Relaxed structures from a DFT study of 4H-SiC (P63mc) with In on 6.25% of the Si sites (3.0×10²¹ cm⁻³); periodic array of neutral dopants, site beside 4 C (hexagonal), at the undoped r2SCAN lattice

They can include metastable forms, forms that only their symmetry keeps from distorting, and reference structures, such as a clean host or a free molecule. Many lattices were held, and may come from another functional.

A doped cell (InSi15C16), relaxed in r2SCAN on the undoped crystal's lattice:
{"group": "P3m1", "cell": {"a": 6.156, "c": 10.077}, "sites": [["C", "1a", 0, 0, 0.2127], ["C", "1a", 0, 0, 0.6878], ["C", "1b", "1/3", "2/3", 0.9363], ["C", "1c", "2/3", "1/3", 0.4377], ["C", "3d", 0.0005, 0.5002, 0.1876], ["C", "3d", 0.0012, 0.5006, 0.6845], ["C", "3d", 0.1683, 0.3365, 0.4407], ["C", "3d", 0.3664, 0.1832, 0.9287], ["In", "1a", 0, 0, 0.0059], ["Si", "1a", 0, 0, 0.4991], ["Si", "1b", "1/3", "2/3", 0.7476], ["Si", "1c", "2/3", "1/3", 0.25], ["Si", "3d", 0.0006, 0.5003, 0.0001], ["Si", "3d", 0.001, 0.5005, 0.4999], ["Si", "3d", 0.1675, 0.3349, 0.2549], ["Si", "3d", 0.3382, 0.1691, 0.7463]]}

A doped cell (InSi15C16), relaxed in r2SCAN on the undoped crystal's lattice:
{"group": "P3m1", "cell": {"a": 6.156, "c": 10.077}, "sites": [["C", "1a", 0, 0, 0.1876], ["C", "1a", 0, 0, 0.6866], ["C", "1b", "1/3", "2/3", 0.9317], ["C", "1c", "2/3", "1/3", 0.4613], ["C", "3d", 0.0026, 0.5013, 0.6899], ["C", "3d", 0.0336, 0.5168, 0.1776], ["C", "3d", 0.1671, 0.3342, 0.4382], ["C", "3d", 0.3326, 0.1663, 0.9376], ["In", "1c", "2/3", "1/3", 0.2539], ["Si", "1a", 0, 0, 0.4994], ["Si", "1a", 0, 0, 0.9999], ["Si", "1b", "1/3", "2/3", 0.7498], ["Si", "3d", 0.0011, 0.5005, 0.5046], ["Si", "3d", 0.0047, 0.5023, 0.9956], ["Si", "3d", 0.1672, 0.3343, 0.2504], ["Si", "3d", 0.3328, 0.1664, 0.7499]]}
